Relaxed surfaces of Cd3SiO5 (P4/nmm)

Miller indices refer to the conventional cell with roughly a = 6.8 Å, c = 5.0 Å. A slab's termination, or an adsorbate's site, needn't be the most stable one. Unless it was free, the lattice is the bulk crystal's, which may come from another functional.

A (101) slab (18 Cd, 30 O and 6 Si atoms), relaxed in r2SCAN+rVV10 with the first 20 atoms held:
54
Lattice="6.7983 0 0 0 8.431 0 0 0 26.4424" pbc="T T F"
Cd 0 0.208 11.211
Cd 3.399 0.208 11.211
O 3.809 2.465 11.413
O 6.389 2.465 11.413
Cd 1.7 2.954 12.08
Si 5.099 3.053 12.216
O 5.099 4.682 12.256
O 5.099 7.579 12.639
O 1.7 0.764 12.661
Cd 0 5.898 13.221
Cd 3.399 5.898 13.221
O 5.099 2.602 13.782
O 1.7 4.218 13.804
Si 1.7 0.312 14.226
O 1.7 7.114 14.187
Cd 5.099 0.412 14.362
O 0.409 0.901 15.029
O 2.99 0.901 15.029
Cd 0 3.157 15.232
Cd 3.399 3.157 15.232
O 3.746 8.148 7.402
O 6.392 8.114 7.398
Cd 3.981 6.072 7.753
Cd 1.589 8.354 8.02
Si 5.116 0.293 8.138
O 5.078 1.915 8.22
O 1.913 6.242 8.605
O 4.87 4.533 8.839
Cd 3.349 2.879 9.225
Cd 6.675 3.004 9.22
O 1.693 1.336 9.681
O 5.064 8.193 9.735
O 1.606 4.158 10.116
Si 1.736 5.794 10.142
Cd 5.149 5.999 10.433
O 0.451 6.426 10.949
O 2.994 6.336 11.046
O 6.393 5.461 15.397
O 3.85 5.371 15.493
Cd 1.75 5.798 16.009
Si 5.135 6.002 16.301
O 5.005 7.639 16.326
O 1.665 3.604 16.707
O 5.092 2.03 16.761
Cd 3.276 0.362 17.222
Cd 6.748 0.487 17.217
O 1.471 7.264 17.604
O 5.312 5.555 17.838
O 1.678 1.45 18.222
Si 1.717 3.073 18.304
Cd 4.988 3.443 18.422
Cd 0.582 5.725 18.689
O 0.347 3.649 19.04
O 2.993 3.683 19.044

A (100) slab (12 Cd, 20 O and 4 Si atoms), relaxed in r2SCAN+rVV10:
36
Lattice="4.9864 0 0 0 6.7983 0 0 0 27.9766" pbc="T T F"
O 1.706 5.019 7.313
Cd 0.281 3.613 7.784
Si 2.5 5.13 8.717
O 3.476 6.417 8.829
O 3.43 3.763 8.895
Cd 2.703 1.627 8.967
O 0.586 1.911 9.12
O 1.436 5.092 9.99
Cd 0.038 0.009 10.43
Cd 4.92 3.413 10.774
O 3.502 1.646 11.059
Cd 2.287 5.091 12.175
O 1.473 0.387 12.26
Si 2.491 1.66 12.334
O 1.527 2.973 12.348
O 4.434 5.068 12.265
O 3.471 1.653 13.635
Cd 4.946 6.722 13.905
Cd 0.04 3.323 14.072
O 1.515 5.053 14.342
Si 2.495 5.059 15.643
O 3.459 6.372 15.628
O 0.552 1.669 15.712
O 3.514 3.786 15.717
Cd 2.7 1.692 15.801
O 1.485 5.045 16.918
Cd 0.066 0.014 17.202
Cd 4.949 3.408 17.546
O 3.551 1.693 17.986
O 4.4 5.31 18.856
Cd 2.284 5.026 19.01
O 1.557 0.364 19.082
O 1.51 3.018 19.148
Si 2.487 1.73 19.26
Cd 4.706 0.214 20.192
O 3.281 1.62 20.664

A (201) slab (24 Cd, 40 O and 8 Si atoms), relaxed in r2SCAN+rVV10 with the first 32 atoms held:
72
Lattice="6.7983 0 0 0 12.0696 0 0 0 26.0594" pbc="T T F"
O 3.809 8.521 11.065
O 6.389 8.521 11.065
O 5.099 10.892 11.12
Cd 1.7 9.204 11.531
Cd 0 0.291 11.625
Cd 3.399 0.291 11.625
Si 1.7 3.308 11.625
Cd 0 6.326 11.625
Cd 3.399 6.326 11.625
Si 5.099 9.343 11.625
Cd 5.099 3.447 11.72
O 1.7 1.759 12.131
O 0.409 4.131 12.186
O 2.99 4.131 12.186
O 1.7 10.97 12.735
O 1.7 7.333 12.807
O 5.099 5.802 13.325
O 5.099 9.439 13.252
O 3.809 0.571 13.873
O 6.389 0.571 13.873
O 5.099 2.943 13.929
Cd 1.7 1.255 14.339
Si 5.099 1.394 14.434
Cd 0 4.411 14.434
Cd 3.399 4.411 14.434
Si 1.7 7.429 14.434
Cd 0 10.446 14.434
Cd 3.399 10.446 14.434
Cd 5.099 7.567 14.529
O 1.7 5.879 14.939
O 0.409 8.251 14.995
O 2.99 8.251 14.995
O 1.7 1.001 7.68
O 5.099 9.492 7.994
O 5.099 6.71 8.239
O 1.7 10.107 8.334
O 3.753 4.332 8.364
O 6.445 4.332 8.364
Si 1.7 11.706 8.632
Cd 1.7 5.138 8.73
Cd 3.434 8.343 8.652
Cd 6.763 8.343 8.652
Cd 0.033 2.193 8.84
Cd 3.367 2.193 8.84
Si 5.099 5.199 8.787
Cd 5.099 11.317 8.928
O 1.7 7.133 9.538
O 0.331 12.038 9.516
O 3.069 12.038 9.516
O 1.7 3.246 10.005
O 5.099 1.77 10.348
O 5.099 5.34 10.463
O 1.7 11.432 15.597
O 1.7 2.932 15.711
O 5.099 1.456 16.055
O 3.73 4.734 16.543
O 6.468 4.734 16.543
O 5.099 9.639 16.521
Cd 1.7 5.455 17.131
Cd 3.432 2.509 17.219
Cd 6.766 2.509 17.219
Si 1.7 11.573 17.273
Cd 5.099 11.633 17.33
Si 5.099 5.066 17.428
Cd 0.035 8.428 17.408
Cd 3.364 8.428 17.408
O 0.353 0.37 17.696
O 3.046 0.37 17.696
O 5.099 6.665 17.725
O 1.7 10.062 17.82
O 1.7 7.28 18.065
O 5.099 3.702 18.38

A (101) slab (30 Cd, 50 O and 10 Si atoms), relaxed in r2SCAN+rVV10 with the first 34 atoms held:
90
Lattice="6.7983 0 0 0 8.431 0 0 0 34.484" pbc="T T F"
O 5.099 2.602 13.782
O 1.7 4.218 13.804
Si 1.7 0.312 14.226
O 1.7 7.114 14.187
Cd 5.099 0.412 14.362
O 0.409 0.901 15.029
O 2.99 0.901 15.029
Cd 0 3.157 15.232
Cd 3.399 3.157 15.232
O 3.809 5.414 15.434
O 6.389 5.414 15.434
Cd 1.7 5.903 16.101
Si 5.099 6.003 16.237
O 5.099 7.632 16.277
O 5.099 2.097 16.659
O 1.7 3.713 16.681
Cd 0 0.417 17.242
Cd 3.399 0.417 17.242
O 5.099 5.551 17.803
O 1.7 7.167 17.825
O 1.7 1.633 18.207
Si 1.7 3.262 18.247
Cd 5.099 3.361 18.383
O 0.409 3.85 19.05
O 2.99 3.85 19.05
Cd 0 6.107 19.252
Cd 3.399 6.107 19.252
O 3.809 8.363 19.455
O 6.389 8.363 19.455
Cd 1.7 0.421 20.122
Si 5.099 0.521 20.258
O 5.099 2.15 20.297
O 5.099 5.046 20.68
O 1.7 6.662 20.702
O 3.747 8.186 7.363
O 6.395 8.175 7.402
Cd 4.009 6.118 7.769
Cd 1.6 8.389 8.004
Si 5.1 0.34 8.122
O 5.052 1.962 8.215
O 1.939 6.284 8.601
O 4.864 4.576 8.874
Cd 6.634 3.072 9.215
Cd 3.341 2.916 9.258
O 1.694 1.348 9.693
O 5.021 8.224 9.711
O 1.578 4.187 10.09
Si 1.731 5.824 10.131
Cd 5.139 6.039 10.486
O 0.45 6.475 10.917
Cd 6.785 0.267 11.134
O 2.983 6.329 11.064
Cd 3.358 0.225 11.181
O 6.358 2.476 11.411
O 3.767 2.508 11.467
Cd 1.655 2.983 12.061
Si 5.084 3.073 12.232
O 5.146 4.698 12.3
O 5.126 7.58 12.616
O 1.688 0.768 12.654
Cd 0.035 5.929 13.209
Cd 3.401 5.886 13.238
Cd 0.002 3.379 21.246
Cd 3.434 3.336 21.275
O 5.087 0.065 21.83
O 1.727 1.684 21.868
O 1.747 4.566 22.184
Si 1.685 6.191 22.252
Cd 5.054 6.281 22.423
O 0.368 6.756 23.017
O 2.958 6.788 23.073
Cd 3.386 0.566 23.35
Cd 6.757 0.608 23.303
O 6.382 2.935 23.42
O 3.849 2.789 23.567
Cd 1.74 3.225 23.998
Si 5.131 3.44 24.353
O 4.977 5.077 24.394
O 1.622 1.04 24.773
O 5.094 7.917 24.791
Cd 6.74 6.348 25.226
Cd 3.235 6.192 25.269
O 1.465 4.688 25.61
O 5.339 2.98 25.883
O 1.652 7.302 26.269
Si 1.701 0.494 26.362
Cd 4.999 0.875 26.48
Cd 0.609 3.146 26.715
O 0.348 1.078 27.121
O 2.996 1.089 27.082
